Relaxed surfaces of Ba4Ta2O9 (P-62m)

Miller indices refer to the conventional cell with roughly a = 10.3 Å, c = 8.5 Å. A slab's termination, or an adsorbate's site, needn't be the most stable one. Unless it was free, the lattice is the bulk crystal's, which may come from another functional.

A (11-22) slab (48 Ba, 108 O and 24 Ta atoms), relaxed in r2SCAN with the first 66 atoms held:
180
Lattice="13.3532 0 0 0 17.8644 0 0 0 28.9015" pbc="T T F"
Ba 0.15 0 12.766
Ba 6.79 3.147 12.797
Ta 4.421 5.955 12.777
Ta 11.091 8.932 12.768
Ta 4.421 11.91 12.777
Ba 6.79 14.717 12.797
Ba 13.335 6.081 12.905
Ba 13.335 11.784 12.905
O 6.596 6.071 12.957
Ba 6.563 8.932 12.983
O 13.28 8.932 12.95
O 6.596 11.793 12.957
O 2.602 5.819 13.187
O 9.259 8.932 13.179
O 2.602 12.045 13.187
Ba 9.322 0 13.333
Ba 9.329 5.96 13.327
Ba 9.329 11.904 13.327
Ba 2.777 2.972 13.478
Ba 2.769 8.932 13.485
Ba 2.777 14.893 13.478
O 2.909 0 13.576
O 9.581 3.113 13.555
O 9.581 14.751 13.555
O 4.86 4.541 14.384
O 4.86 13.323 14.384
O 4.704 7.252 14.512
O 11.455 7.568 14.451
O 11.455 10.296 14.451
O 4.704 10.612 14.512
O 0.639 4.352 14.801
O 0.639 13.512 14.801
O 0.458 1.467 14.95
O 7.217 1.451 14.858
O 0.458 16.398 14.95
O 7.217 16.414 14.858
Ta 6.352 5.955 15.125
Ta 13.036 8.932 15.133
Ta 6.352 11.91 15.125
O 7.619 4.58 15.169
O 7.619 13.285 15.169
O 0.867 7.481 15.255
O 7.437 7.465 15.318
O 0.867 10.383 15.255
O 7.437 10.399 15.318
Ta 7.107 0 16.043
Ba 9.52 8.932 16.042
Ta 0.438 2.977 16.052
Ba 2.807 5.785 16.072
Ba 2.807 12.079 16.072
Ta 0.438 14.887 16.052
O 9.296 0 16.226
O 2.612 2.861 16.232
Ba 9.351 2.851 16.181
O 2.612 15.004 16.232
Ba 9.351 15.013 16.181
Ba 2.58 0 16.259
O 5.276 0 16.454
O 11.972 3.113 16.462
O 11.972 14.751 16.462
Ba 5.346 2.972 16.602
Ba 5.338 8.932 16.609
Ba 5.346 14.893 16.602
Ba 12.139 0 16.76
Ba 12.147 5.96 16.754
Ba 12.147 11.904 16.754
O 8.443 1.497 8.484
O 1.846 1.588 8.512
O 8.429 4.624 8.543
O 8.399 13.236 8.511
O 1.83 16.324 8.518
O 8.486 16.366 8.49
O 3.238 6.293 8.815
O 9.976 8.674 8.847
O 3.163 11.414 8.764
O 0.002 6.137 8.91
O 13.297 11.516 8.891
O 6.706 8.691 9.021
Ta 1.812 0.028 9.516
Ta 8.407 3.026 9.511
Ta 8.417 14.823 9.493
Ba 10.382 0.016 9.608
Ba 10.513 5.83 9.565
Ba 3.892 8.902 9.585
Ba 10.504 12.025 9.581
Ba 3.867 2.841 9.739
Ta 1.664 6.019 9.75
Ta 1.609 11.756 9.705
Ba 3.836 15.038 9.735
O 3.923 0.001 9.833
Ba 13.217 2.755 9.823
O 10.522 2.912 9.775
Ta 8.398 8.822 9.805
Ba 12.86 8.893 9.843
O 10.522 14.815 9.764
Ba 6.774 17.859 9.802
O 13.281 0.039 9.917
Ba 6.458 5.821 9.882
Ba 6.507 12.08 9.941
Ba 13.217 15.187 9.854
O 6.554 3.024 9.967
O 6.562 14.877 9.962
O 1.603 13.428 10.559
O 1.655 4.391 10.677
O 8.363 10.457 10.708
O 8.356 7.327 10.902
O 1.542 7.466 10.888
O 1.525 10.384 10.933
O 8.737 13.526 11.241
O 2.111 1.326 11.287
O 8.715 1.62 11.302
O 8.827 4.305 11.251
O 8.809 16.222 11.3
O 2.106 16.519 11.291
O 4.618 4.563 11.58
O 11.275 7.46 11.639
O 11.274 10.341 11.575
O 4.612 13.312 11.587
O 4.534 7.488 11.717
O 4.547 10.393 11.697
Ta 10.349 2.97 11.829
Ta 10.346 14.835 11.818
O 11.618 4.386 11.888
O 11.444 13.275 11.938
Ta 3.714 17.862 11.879
O 11.607 16.216 12.026
O 11.391 1.411 12.131
O 4.797 1.525 12.138
O 4.795 16.331 12.139
O 5.559 5.749 16.897
O 12.178 8.969 16.915
O 5.507 11.979 16.884
O 0.848 4.369 17.729
O 0.914 13.49 17.716
O 7.448 1.393 17.79
O 0.729 1.627 17.839
O 0.725 16.233 17.85
O 7.454 16.542 17.809
O 9.895 4.878 17.895
O 9.946 12.648 17.873
O 3.268 7.981 17.967
Ta 8.988 0.017 18.419
Ta 2.344 14.846 18.437
Ta 2.293 3.048 18.459
O 3.661 13.536 18.596
O 10.177 1.487 18.667
O 3.498 1.571 18.723
O 3.458 4.496 18.723
O 3.439 16.403 18.731
O 10.18 16.428 18.711
O 9.758 7.692 18.944
Ba 5.533 0.015 19.092
Ba 12.186 3.206 19.215
Ba 12.236 14.687 19.185
Ba 5.424 6.136 19.321
Ba 5.59 11.767 19.327
O 5.488 8.958 19.355
Ba 11.957 9.013 19.45
O 12.002 11.773 19.434
Ta 9.952 5.818 19.461
O 11.952 6.137 19.472
Ba 1.585 0.039 19.727
Ta 3.282 8.777 19.653
Ta 9.925 12.174 19.675
O 1.361 8.771 19.889
O 8.04 12.711 19.931
Ba 1.361 6.039 19.954
O 3.368 10.682 19.972
Ba 1.27 11.958 20.01
O 8.14 0.082 20.132
Ba 8.395 2.893 20.11
O 1.395 2.991 20.113
O 8.087 5.855 20.113
O 1.46 14.747 20.108
O 9.693 10.367 20.217
Ba 7.92 8.618 20.318
Ba 8.462 15.14 20.379
O 10.269 4.268 20.636
O 10.415 13.718 20.714
O 3.555 7.291 20.771

A (10-10) slab (24 Ba, 54 O and 12 Ta atoms), relaxed in r2SCAN with the first 54 atoms held:
90
Lattice="8.481 0 0 0 10.314 0 0 0 33.5146" pbc="T T F"
Ba 0 1.523 12.291
Ba 4.241 1.865 12.291
O 1.863 3.482 12.291
O 6.618 3.482 12.291
Ta 2.709 5.157 12.291
Ta 5.772 5.157 12.291
O 4.241 6.732 12.291
Ba 2.022 8.589 12.291
Ba 6.459 8.589 12.291
O 4.241 4.37 13.655
O 1.863 5.995 13.742
O 6.618 5.995 13.742
O 2.359 0.716 13.758
O 6.122 0.716 13.758
O 0 9.431 13.971
Ba 4.241 6.803 15.142
O 0 1.565 15.152
Ta 1.52 0 15.269
Ta 6.961 0 15.269
Ba 2.022 3.441 15.263
Ba 6.459 3.441 15.263
Ba 0 6.974 15.438
O 2.359 8.648 15.404
O 6.122 8.648 15.404
O 2.359 0.95 16.644
O 6.122 0.95 16.644
O 0 9.632 16.682
O 0 4.475 16.832
O 2.359 6.107 16.871
O 6.122 6.107 16.871
Ba 0 1.817 18.076
O 2.359 3.491 18.11
O 6.122 3.491 18.11
Ta 1.52 5.157 18.246
Ta 6.961 5.157 18.246
Ba 2.022 8.598 18.252
Ba 6.459 8.598 18.252
Ba 4.241 1.646 18.372
O 0 6.722 18.362
O 0 4.274 19.543
O 1.863 0.838 19.772
O 6.618 0.838 19.772
O 2.359 5.873 19.757
O 6.122 5.873 19.757
O 4.241 9.527 19.86
Ta 2.709 0 21.223
Ta 5.772 0 21.223
O 4.241 1.575 21.223
Ba 2.022 3.432 21.223
Ba 6.459 3.432 21.223
Ba 0 6.68 21.223
Ba 4.241 7.022 21.223
O 1.863 8.639 21.223
O 6.618 8.639 21.223
O 2.419 1.124 8.105
O 6.062 1.124 8.105
O 0 9.581 8.201
Ta 1.55 10.311 9.233
Ta 6.931 10.311 9.233
Ba 0 7.25 9.304
O 2.383 8.596 9.382
O 6.098 8.596 9.382
Ba 4.241 6.94 9.533
O 0 1.537 9.568
Ba 2.1 3.123 9.55
Ba 6.381 3.123 9.55
O 2.294 0.783 10.833
O 6.187 0.783 10.833
O 1.909 5.924 10.752
O 6.572 5.924 10.752
O 0 9.261 10.834
O 4.241 4.341 10.934
O 4.241 9.498 22.581
O 0 4.104 22.681
O 2.294 5.94 22.682
O 6.187 5.94 22.682
O 1.909 0.767 22.762
O 6.572 0.767 22.762
O 0 6.694 23.946
Ba 4.241 1.783 23.982
Ba 2.1 8.28 23.964
Ba 6.381 8.28 23.964
O 2.383 3.439 24.133
O 6.098 3.439 24.133
Ba 0 2.093 24.211
Ta 1.55 5.154 24.282
Ta 6.931 5.154 24.282
O 0 4.424 25.314
O 2.419 6.281 25.41
O 6.062 6.281 25.41

A (11-22) slab (48 Ba, 108 O and 24 Ta atoms), relaxed in r2SCAN with the first 71 atoms held:
180
Lattice="13.3532 0 0 0 17.8644 0 0 0 29.0297" pbc="T T F"
O 11.421 1.467 12.11
O 11.421 16.398 12.11
Ba 0.15 0 12.834
Ta 4.421 5.955 12.844
Ta 11.091 8.932 12.835
Ta 4.421 11.91 12.844
Ba 6.79 3.147 12.864
Ba 6.79 14.717 12.864
O 6.596 6.071 13.024
Ba 13.335 6.081 12.972
O 13.28 8.932 13.018
O 6.596 11.793 13.024
Ba 13.335 11.784 12.972
Ba 6.563 8.932 13.05
O 9.259 8.932 13.246
O 2.602 5.819 13.254
O 2.602 12.045 13.254
Ba 9.322 0 13.4
Ba 9.329 5.96 13.394
Ba 9.329 11.904 13.394
Ba 2.777 2.972 13.546
Ba 2.777 14.893 13.546
O 2.909 0 13.643
O 9.581 3.113 13.622
Ba 2.769 8.932 13.552
O 9.581 14.751 13.622
O 4.86 4.541 14.451
O 11.455 7.568 14.518
O 11.455 10.296 14.518
O 4.86 13.323 14.451
O 4.704 7.252 14.579
O 4.704 10.612 14.579
O 7.217 1.451 14.925
O 0.639 4.352 14.868
O 0.639 13.512 14.868
O 7.217 16.414 14.925
O 0.458 1.467 15.017
O 0.458 16.398 15.017
O 7.619 4.58 15.236
Ta 6.352 5.955 15.192
Ta 13.036 8.932 15.2
Ta 6.352 11.91 15.192
O 7.619 13.285 15.236
O 0.867 7.481 15.322
O 0.867 10.383 15.322
O 7.437 7.465 15.385
O 7.437 10.399 15.385
Ta 7.107 0 16.111
Ta 0.438 2.977 16.119
Ba 2.807 5.785 16.139
Ba 9.52 8.932 16.109
Ba 2.807 12.079 16.139
Ta 0.438 14.887 16.119
Ba 9.351 2.851 16.248
Ba 9.351 15.013 16.248
Ba 2.58 0 16.326
O 9.296 0 16.293
O 2.612 2.861 16.299
O 2.612 15.004 16.299
O 5.276 0 16.521
O 11.972 3.113 16.529
O 11.972 14.751 16.529
Ba 5.346 2.972 16.67
Ba 5.338 8.932 16.676
Ba 5.346 14.893 16.67
Ba 12.139 0 16.827
Ba 12.147 5.96 16.821
Ba 12.147 11.904 16.821
O 5.598 5.819 16.898
O 12.279 8.932 16.918
O 5.598 12.045 16.898
O 8.429 16.363 8.54
O 8.444 1.487 8.551
O 1.831 1.582 8.587
O 8.403 4.619 8.59
O 8.414 13.236 8.602
O 1.824 16.318 8.597
O 3.159 11.349 8.823
O 0.016 5.541 8.942
O 3.248 5.603 8.917
O 9.975 8.651 8.903
O 13.299 11.48 8.959
O 6.694 8.664 9.093
Ta 1.803 0.028 9.593
Ta 8.389 3.026 9.562
Ba 10.51 5.793 9.619
Ta 8.396 14.844 9.565
Ba 10.379 0.016 9.691
Ba 3.834 8.897 9.697
Ba 10.491 12.051 9.652
Ba 3.862 2.882 9.762
O 10.494 2.952 9.83
Ta 1.644 5.759 9.817
Ta 1.614 11.734 9.763
O 10.507 14.877 9.83
Ba 3.832 15.045 9.803
Ba 6.755 0.02 9.883
Ba 13.174 2.771 9.862
Ta 8.395 8.806 9.861
Ba 12.837 8.936 9.915
Ba 13.229 15.185 9.93
O 3.918 17.829 9.905
O 13.274 0.012 9.993
O 6.536 2.995 10.018
Ba 6.455 5.8 9.958
Ba 6.505 12.071 9.996
O 6.547 14.82 10.039
O 1.542 7.448 10.605
O 1.623 13.412 10.589
O 8.367 10.448 10.754
O 1.554 4.353 11.041
O 8.361 7.326 10.974
O 1.529 10.375 11.008
O 8.77 4.295 11.304
O 8.796 13.508 11.328
O 2.124 1.293 11.353
O 8.714 1.611 11.375
O 8.721 16.194 11.353
O 2.081 16.486 11.382
O 4.603 13.299 11.647
O 4.618 4.544 11.674
O 11.29 7.491 11.673
O 11.271 10.377 11.669
O 4.505 7.483 11.768
O 4.533 10.384 11.765
Ta 10.326 2.989 11.883
Ta 10.336 14.869 11.876
Ta 3.718 17.857 11.945
O 11.521 4.466 11.981
O 11.566 13.415 11.971
O 4.826 1.492 12.212
O 4.777 16.306 12.217
O 0.875 4.362 17.794
O 0.913 13.511 17.788
O 7.462 1.305 17.876
O 0.733 1.622 17.908
O 9.95 5.012 17.877
O 0.733 16.239 17.92
O 7.446 16.435 17.862
O 3.278 8.001 18.019
O 9.915 11.273 18.013
Ta 2.327 3.055 18.501
Ta 2.346 14.856 18.498
Ta 8.999 17.858 18.488
O 3.53 4.472 18.744
O 3.652 13.525 18.652
O 10.167 16.367 18.686
O 10.193 1.432 18.795
O 3.506 1.553 18.771
O 3.458 16.398 18.791
Ba 5.532 0.011 19.158
Ba 12.219 3.224 19.265
Ba 5.563 6.166 19.349
Ba 12.264 14.722 19.309
O 5.473 9.006 19.449
Ba 5.51 11.719 19.361
O 11.916 6.144 19.472
O 9.562 7.642 19.547
Ba 12.013 8.843 19.519
O 12.099 11.943 19.496
Ta 9.872 5.739 19.56
Ta 3.296 8.74 19.722
Ba 1.601 0.065 19.788
Ta 10.054 11.822 19.787
O 7.994 5.261 19.961
O 1.371 8.67 19.985
O 3.329 10.654 20.049
Ba 1.42 5.985 20.058
O 8.087 11.942 20.094
Ba 1.287 11.997 20.1
Ba 8.266 15.004 20.117
O 1.438 3.012 20.168
O 1.484 14.765 20.187
O 8.144 17.772 20.197
O 10.184 13.703 20.305
Ba 8.446 2.804 20.396
Ba 7.969 9.197 20.587
O 10.348 4.247 20.725
O 3.605 7.236 20.809
O 10.223 10.311 20.876

A (10-11) slab (24 Ba, 54 O and 12 Ta atoms), relaxed in r2SCAN with the first 37 atoms held:
90
Lattice="10.314 0 0 5.157 12.3172 0 0 0 29.5016" pbc="T T F"
Ba 12.03 5.077 12.113
O 9.476 11.449 12.401
O 6.823 5.206 12.454
Ba 3.34 1.644 12.584
O 11.101 7.77 12.615
O 8.749 1.437 12.781
Ta 10.314 9.814 12.786
O 4.207 4.307 13.308
Ba 6.882 10.287 13.284
O 11.989 10.396 13.4
O 9.364 4.143 13.464
O 0.884 0.581 13.594
Ba 8.668 6.692 13.639
Ta 10.314 2.568 13.803
O 4.441 8.991 14.05
Ba 6.873 2.91 14.171
O 1.666 3.244 14.318
O 9.476 9.344 14.399
Ba 13.948 11.679 14.751
O 4.319 1.697 15.103
O 6.823 7.798 15.184
Ba 12.03 8.132 15.331
O 9.598 2.05 15.451
Ta 5.157 8.474 15.699
Ba 3.511 4.35 15.863
O 6.041 10.461 15.908
O 4.207 6.899 16.037
O 6.832 0.645 16.102
Ba 1.725 0.755 16.217
O 9.364 6.734 16.194
Ta 5.157 1.228 16.716
O 13.906 9.605 16.721
O 5.944 3.271 16.887
Ba 8.497 9.397 16.918
O 11.98 5.835 17.047
O 9.476 11.91 17.101
Ba 6.873 5.965 17.388
O 4.082 2.888 7.977
O 6.798 1.959 9.113
O 9.153 8.233 9.108
Ba 1.976 2.187 9.2
Ta 5.15 2.729 9.446
Ba 8.804 10.856 9.839
O 6.023 4.54 9.863
O 9.478 1.035 10.021
O 4.292 1.061 10.022
O 11.908 7.061 10.044
Ba 7.043 6.926 10.064
Ta 10.277 7.735 10.519
O 3.613 3.687 10.707
Ba 8.395 3.482 10.778
O 10.982 9.706 10.811
O 6.836 12.241 10.888
Ba 6.85 0.224 11.004
O 9.372 6.094 10.959
O 4.574 6.521 11.387
Ta 10.312 0.487 11.557
Ba 13.493 8.745 11.56
Ta 5.129 4.749 11.728
O 11.02 2.533 11.789
O 5.938 2.637 11.807
O 8.636 8.792 11.804
O 14.733 11.111 11.952
Ba 8.409 2.28 17.656
Ta 10.299 6.314 17.74
O 14.628 12.211 17.692
O 3.543 2.261 17.829
O 5.899 8.489 17.802
Ta 5.165 10.548 17.903
O 10.964 8.293 17.978
O 9.737 4.563 18.347
Ba 12.141 10.942 18.474
O 4.369 4.959 18.616
O 6.83 11.14 18.631
O 5.926 1.333 18.744
Ba 3.336 7.555 18.667
O 8.654 7.15 18.896
Ta 5.27 3.282 19.006
Ba 2.081 4.063 19.264
O 4.359 9.938 19.467
Ba 3.685 0.208 19.631
O 6.893 4.031 19.588
O 9.383 9.935 19.617
O 11.132 6.413 19.79
Ta 10.385 8.333 20.06
Ba 7.062 8.976 20.204
O 4.145 2.826 20.427
O 11.958 9.126 20.515
Ba 8.854 5.359 20.726
O 9.232 7.8 21.47

A (11-20) slab (24 Ba, 54 O and 12 Ta atoms), relaxed in r2SCAN with the first 39 atoms held:
90
Lattice="8.481 0 0 0 17.8644 0 0 0 24.547" pbc="T T F"
O 0 4.391 10.446
O 0 13.473 10.446
O 0 1.68 10.648
O 4.241 7.568 10.552
O 4.241 10.296 10.552
O 0 16.184 10.648
O 2.359 3.113 11.431
O 6.122 3.113 11.431
O 1.863 8.932 11.44
O 6.618 8.932 11.44
O 2.359 14.751 11.431
O 6.122 14.751 11.431
Ba 2.022 0 11.49
Ba 6.459 0 11.49
Ba 2.022 5.96 11.48
Ba 6.459 5.96 11.48
Ba 2.022 11.904 11.48
Ba 6.459 11.904 11.48
Ba 0 3.147 13.105
Ba 4.241 8.932 13.057
Ba 0 14.717 13.105
O 4.241 0 13.347
Ba 4.241 2.851 13.275
Ba 4.241 15.013 13.275
O 0 6.071 13.356
Ba 0 8.932 13.398
O 0 11.793 13.356
O 2.359 4.58 13.971
O 6.122 4.58 13.971
O 2.359 13.285 13.971
O 6.122 13.285 13.971
O 1.863 1.451 14.084
O 6.618 1.451 14.084
O 1.863 16.414 14.084
O 6.618 16.414 14.084
O 2.359 7.465 14.206
O 6.122 7.465 14.206
O 2.359 10.399 14.206
O 6.122 10.399 14.206
Ba 4.241 0 8.104
Ba 0 5.701 8.174
Ba 0 12.164 8.174
O 0 2.881 8.345
Ba 4.241 6.194 8.269
O 4.241 8.932 8.344
Ba 4.241 11.67 8.269
O 0 14.983 8.345
Ba 0 0 8.448
O 2.346 4.479 8.882
O 6.135 4.479 8.882
O 2.346 13.386 8.882
O 6.135 13.386 8.882
O 1.863 7.395 8.99
O 6.618 7.395 8.99
O 1.863 10.469 8.99
O 6.618 10.469 8.99
O 2.382 1.417 9.073
O 6.099 1.417 9.073
O 2.382 16.447 9.073
O 6.099 16.447 9.073
Ta 1.548 2.992 9.718
Ta 6.933 2.992 9.718
Ta 2.675 8.932 9.73
Ta 5.806 8.932 9.73
Ta 1.548 14.873 9.718
Ta 6.933 14.873 9.718
Ta 2.728 0 14.954
Ta 5.753 0 14.954
Ta 1.509 5.933 14.96
Ta 6.972 5.933 14.96
Ta 1.509 11.932 14.96
Ta 6.972 11.932 14.96
O 0 4.467 15.523
O 0 13.397 15.523
O 4.241 1.44 15.621
O 4.241 16.424 15.621
O 0 7.315 15.752
O 0 10.549 15.752
Ba 2.098 2.972 16.353
Ba 6.383 2.972 16.353
Ba 1.973 8.932 16.367
Ba 6.508 8.932 16.367
Ba 2.098 14.893 16.353
Ba 6.383 14.893 16.353
O 1.912 0 16.598
O 6.569 0 16.598
O 2.327 5.695 16.592
O 6.154 5.695 16.592
O 2.327 12.169 16.592
O 6.154 12.169 16.592
